Relaxed surfaces of Sr5W3O14 (Cc)

Miller indices refer to the conventional cell with roughly a = 10.9 Å, b = 10.8 Å, c = 11.1 Å, beta = 90.1°. A slab's termination, or an adsorbate's site, needn't be the most stable one. Unless it was free, the lattice is the bulk crystal's, which may come from another functional.

A (100) slab (56 O, 20 Sr and 12 W atoms), relaxed in r2SCAN with the first 32 atoms held:
88
Lattice="10.7264 0 0 0 10.8765 0 0 0 25.9914" pbc="T T F"
Sr 7.899 0.182 11.666
Sr 2.535 0.386 11.67
W 0.091 2.977 11.684
W 5.272 3.028 11.684
Sr 2.827 5.62 11.666
Sr 8.192 5.825 11.67
W 10.636 8.415 11.684
W 5.455 8.466 11.684
O 4.181 1.822 12.696
O 1.181 4.185 12.693
O 6.546 7.26 12.696
O 9.546 9.623 12.693
O 0.736 1.648 12.878
O 4.62 4.356 12.881
O 9.99 7.086 12.878
O 6.106 9.794 12.881
O 6.743 2.521 13.112
O 9.345 3.484 13.111
O 3.984 7.96 13.112
O 1.381 8.922 13.111
W 8.045 3.002 14.293
W 2.682 8.441 14.293
Sr 5.367 0.573 14.466
Sr 2.693 3.012 14.512
Sr 10.723 5.432 14.467
Sr 5.359 6.011 14.466
Sr 8.034 8.45 14.512
Sr 0.003 10.87 14.467
O 8.529 1.214 14.587
O 7.56 4.79 14.586
O 2.198 6.653 14.587
O 3.166 10.228 14.586
O 1.29 2.559 7.703
O 4.079 3.441 7.708
O 9.436 7.998 7.703
O 6.647 8.88 7.708
W 2.683 3.001 8.726
W 8.044 8.439 8.726
Sr 0.057 0.59 9.099
Sr 5.305 5.416 9.099
Sr 10.669 6.028 9.099
Sr 5.422 10.854 9.099
O 3.168 1.191 9.161
O 2.198 4.811 9.158
O 7.558 6.63 9.161
O 8.528 10.249 9.158
Sr 8.045 3.007 9.619
Sr 2.682 8.445 9.619
O 1.326 2.525 10.411
O 4.037 3.479 10.413
O 9.401 7.964 10.411
O 6.69 8.917 10.413
O 6.205 1.688 10.542
O 9.883 4.32 10.539
O 4.522 7.126 10.542
O 0.843 9.758 10.539
O 9.546 1.739 10.84
O 6.54 4.268 10.847
O 1.18 7.178 10.84
O 4.186 9.706 10.847
O 6.708 2.472 15.831
O 9.466 3.499 15.784
O 4.019 7.91 15.831
O 1.261 8.938 15.784
O 1.237 4.152 15.927
O 9.489 9.59 15.927
O 4.169 1.922 15.957
O 6.558 7.36 15.957
O 1.114 1.499 16.155
O 4.299 4.527 16.182
O 9.612 6.937 16.155
O 6.428 9.965 16.182
W 0.116 2.821 16.918
W 5.36 3.223 16.926
W 10.611 8.259 16.918
W 5.367 8.661 16.926
Sr 2.422 5.379 17.53
Sr 8.304 10.817 17.53
Sr 2.986 0.869 17.691
O 6.515 4.334 17.737
Sr 7.74 6.307 17.691
O 4.212 9.772 17.737
O 9.676 1.801 17.829
O 1.051 7.24 17.829
O 4.683 2.49 18.411
O 0.982 3.476 18.354
O 6.044 7.928 18.411
O 9.744 8.915 18.354

A (011) slab (84 O, 30 Sr and 18 W atoms), relaxed in r2SCAN with the first 58 atoms held:
132
Lattice="10.821 0 0 0.0008 15.276 0 0 0 28.1454" pbc="T T F"
O 0.121 1.187 11.855
Sr 2.612 2.22 11.989
O 7.261 0.058 12.138
Sr 8.027 2.367 12.132
W 2.63 6.092 12.117
W 2.63 13.693 12.081
O 3.639 0.042 12.153
W 8.04 5.927 12.21
Sr 2.612 9.654 12.196
O 1.846 11.96 12.191
O 9.053 11.976 12.177
W 8.041 13.601 12.247
Sr 8.027 9.799 12.341
O 5.533 10.831 12.473
O 3.827 7.495 12.585
O 7.062 7.503 12.6
O 4.058 4.698 12.808
O 6.783 4.703 12.798
O 5.532 2.513 13.162
O 4.057 13.02 13.485
O 6.783 13.033 13.479
O 9.238 14.089 13.643
O 1.651 14.104 13.652
O 9.05 6.022 13.835
Sr 5.413 0.099 13.872
O 1.851 6.007 13.851
Sr 0.002 7.741 13.867
Sr 0.047 4.125 14.088
W 5.239 4.126 14.073
Sr 0.048 11.779 14.072
W 5.24 11.764 14.073
Sr 0.001 0.511 14.279
O 1.846 2.247 14.295
O 9.053 2.233 14.311
Sr 5.412 8.154 14.274
O 1.655 9.42 14.498
O 9.235 9.434 14.507
O 4.058 10.507 14.662
O 6.784 10.497 14.668
O 5.532 5.74 14.983
O 4.057 3.556 15.337
O 6.783 3.55 15.349
O 7.065 0.753 15.541
O 3.824 0.762 15.556
O 5.532 12.697 15.673
Sr 8.023 13.731 15.807
W 8.04 2.326 15.935
W 8.041 9.927 15.9
W 2.63 2.161 16.029
Sr 8.023 5.888 16.015
O 3.643 8.21 15.995
O 7.257 8.195 16.009
O 1.851 11.568 15.957
O 9.05 11.552 15.972
Sr 2.617 13.877 15.95
W 2.63 9.835 16.066
Sr 2.617 6.033 16.159
O 0.122 7.065 16.292
O 2.954 8.884 7.285
O 3.045 0.91 7.681
O 2.428 3.96 7.724
O 3.977 11.464 7.976
Sr 2.267 6.66 8.239
W 2.878 10.166 8.53
W 2.641 2.391 8.563
Sr 2.471 13.685 8.619
O 1.45 11.297 8.734
O 0.34 14.931 8.704
O 10.728 6.609 9.123
O 1.512 8.641 9.442
O 1.195 2.121 9.581
O 9.4 1.694 9.707
O 3.868 2.553 9.834
Sr 10.421 4.124 9.89
O 3.824 9.689 10.009
Sr 5.667 11.453 10.043
W 10.502 0.411 10.224
O 6.994 9.596 10.218
Sr 5.775 0.222 10.296
O 6.602 2.313 10.261
Sr 10.6 12.117 10.347
O 3.414 6.097 10.379
W 0.035 7.952 10.378
Sr 5.551 4.218 10.539
O 7.347 5.904 10.477
Sr 5.705 7.841 10.511
O 10.248 9.629 10.633
O 3.781 13.182 10.641
O 7.136 13.221 10.672
O 9.457 14.336 10.812
O 1.378 14.279 10.871
O 9.543 7.258 11.503
O 1.557 4.635 11.606
O 1.307 7.511 11.73
O 9.275 4.486 11.814
O 9.276 3.77 16.332
O 1.307 0.742 16.416
O 1.555 3.62 16.536
O 9.544 0.997 16.643
O 9.456 9.191 17.336
O 1.377 9.251 17.276
O 3.782 10.343 17.509
O 7.136 10.307 17.477
O 10.248 13.899 17.511
Sr 5.704 0.414 17.636
Sr 5.551 4.035 17.608
O 7.349 2.349 17.669
W 0.035 0.3 17.767
O 3.411 2.155 17.766
Sr 5.773 8.037 17.849
Sr 10.602 11.409 17.796
O 6.597 5.942 17.885
W 10.502 7.839 17.922
O 6.99 13.935 17.929
Sr 5.667 12.075 18.104
O 3.825 13.841 18.14
Sr 10.418 4.128 18.259
O 3.864 5.691 18.318
O 9.398 6.556 18.438
O 1.193 6.128 18.565
O 1.512 14.886 18.705
O 10.726 1.642 19.024
O 0.34 8.594 19.442
O 1.45 12.231 19.412
Sr 2.47 9.841 19.527
W 2.635 5.855 19.586
W 2.878 13.362 19.617
Sr 2.263 1.591 19.91
O 3.977 12.065 20.172
O 2.417 4.286 20.424
O 3.04 7.336 20.469
O 2.951 14.643 20.863

A (010) slab (56 O, 20 Sr and 12 W atoms), relaxed in r2SCAN with the first 32 atoms held:
88
Lattice="10.821 0 0 0.0008 10.8765 0 0 0 25.9619" pbc="T T F"
O 5.532 1.214 11.101
O 0.122 10.228 11.1
Sr 8.022 5.619 11.439
Sr 2.616 5.824 11.439
Sr 0.047 3.011 11.574
W 5.239 3.002 11.585
Sr 5.458 8.449 11.596
W 10.65 8.44 11.585
Sr 2.611 0.181 11.731
Sr 8.026 0.386 11.732
O 5.532 4.789 12.07
O 0.122 6.652 12.069
O 4.057 2.521 12.887
O 6.783 2.517 12.898
O 1.372 8.926 12.899
O 9.467 8.921 12.886
O 1.85 4.185 13.064
O 9.05 4.184 13.086
O 3.642 7.259 13.084
O 7.256 7.258 13.063
O 1.654 1.63 13.534
O 9.234 1.648 13.531
O 3.827 9.793 13.524
O 7.062 9.81 13.528
W 8.04 2.976 14.176
W 2.63 8.466 14.175
Sr 5.411 0.572 14.263
Sr 0.002 5.431 14.27
Sr 5.412 6.011 14.271
Sr 0.002 10.869 14.264
W 2.63 3.028 14.358
W 8.04 8.414 14.358
O 0.992 2.217 7.601
O 6.405 9.225 7.609
O 8.8 4.059 7.718
O 3.403 7.383 7.722
O 3.785 2.42 7.913
O 9.197 9.03 7.912
O 7.402 1.75 8.282
O 1.997 9.69 8.278
Sr 10.78 0.077 8.647
Sr 5.364 0.488 8.645
W 2.229 2.82 8.686
Sr 5.014 5.557 8.667
Sr 10.413 5.901 8.669
W 7.646 8.624 8.691
O 1.836 4.578 8.978
O 7.262 6.862 8.97
W 8.332 3.055 9.108
W 2.928 8.389 9.109
O 9.395 1.756 9.976
O 3.986 9.692 9.976
O 1.801 1.822 10.137
O 6.882 3.685 10.098
O 9.556 4.353 10.142
O 4.154 7.095 10.149
O 1.478 7.756 10.096
O 7.218 9.62 10.144
O 4.062 3.517 10.312
O 9.477 7.924 10.305
O 9.25 7.087 14.906
O 6.975 4.371 14.997
O 1.689 7.025 14.998
O 3.807 4.369 15.072
O 3.688 1.807 15.525
O 7.195 1.826 15.507
O 1.63 9.612 15.472
O 9.075 9.595 15.52
O 1.358 3.435 15.573
O 9.403 3.627 15.553
O 6.798 7.891 15.551
O 3.968 8.234 15.646
Sr 5.445 3.311 16.438
Sr 0.01 8.025 16.426
O 5.557 10.175 16.523
Sr 8.131 5.789 16.741
Sr 2.284 5.353 16.876
O 10.666 5.598 16.859
Sr 3.244 10.594 16.86
Sr 7.848 0.014 17.052
O 5.351 6.355 17.081
O 10.133 1.591 17.158
W 5.387 8.246 17.165
W 10.314 3.389 17.259
O 6.94 8.482 18.056
O 1.024 3.595 18.188
O 8.91 3.857 18.248
O 4.093 8.681 18.31
